Relaxed crystal structures

VRh (P4/mmm), relaxed in PBE:
{"group": "P4/mmm", "cell": {"a": 2.734, "c": 3.658}, "sites": [["V", "1a", 0, 0, 0], ["Rh", "1d", 0.5, 0.5, 0.5]]}

VB (Cmcm), relaxed in PBE:
{"group": "Cmcm", "cell": {"a": 3.045, "b": 8.034, "c": 2.967}, "sites": [["V", "4c", 0, 0.1474, 0.25], ["B", "4c", 0, 0.4376, 0.25]]}

VB2 (P6/mmm), relaxed in PBE:
{"group": "P6/mmm", "cell": {"a": 2.996, "c": 3.026}, "sites": [["V", "1a", 0, 0, 0], ["B", "2d", "1/3", "2/3", 0.5]]}

V3B4 (Immm), relaxed in PBE:
{"group": "Immm", "cell": {"a": 3.04, "b": 13.206, "c": 2.976}, "sites": [["V", "2d", 0.5, 0, 0.5], ["V", "4h", 0, 0.3126, 0.5], ["B", "4g", 0, 0.0656, 0], ["B", "4h", 0, 0.1365, 0.5]]}

VB3 (R-3m), relaxed in PBE:
{"group": "R-3m", "cell": {"a": 2.94, "c": 25.07}, "sites": [["V", "6c", 0, 0, 0.0604], ["B", "6c", 0, 0, 0.3339], ["B", "6c", 0, 0, 0.1461], ["B", "6c", 0, 0, 0.2149]]}

VB2 (I41/amd), relaxed in PBE:
{"group": "I4_1/amd", "origin": 1, "cell": {"a": 3.009, "c": 10.385}, "sites": [["V", "4a", 0, 0, 0], ["B", "8e", 0, 0, 0.4168]]}

V2WB4 (Immm), relaxed in PBE:
{"group": "Immm", "cell": {"a": 3.107, "b": 13.351, "c": 3.022}, "sites": [["W", "2d", 0.5, 0, 0.5], ["V", "4h", 0, 0.3128, 0.5], ["B", "4g", 0, 0.0689, 0], ["B", "4h", 0, 0.1408, 0.5]]}

V2FeB4 (Immm), relaxed in PBE:
{"group": "Immm", "cell": {"a": 3.045, "b": 13.094, "c": 2.948}, "sites": [["Fe", "2d", 0.5, 0, 0.5], ["V", "4h", 0, 0.3133, 0.5], ["B", "4g", 0, 0.0643, 0], ["B", "4h", 0, 0.1372, 0.5]]}

V2FeB4 (Immm), no spin, relaxed in PBE:
{"group": "Immm", "cell": {"a": 3.029, "b": 13.028, "c": 2.957}, "sites": [["Fe", "2d", 0.5, 0, 0.5], ["V", "4h", 0, 0.3135, 0.5], ["B", "4g", 0, 0.0641, 0], ["B", "4h", 0, 0.1362, 0.5]]}
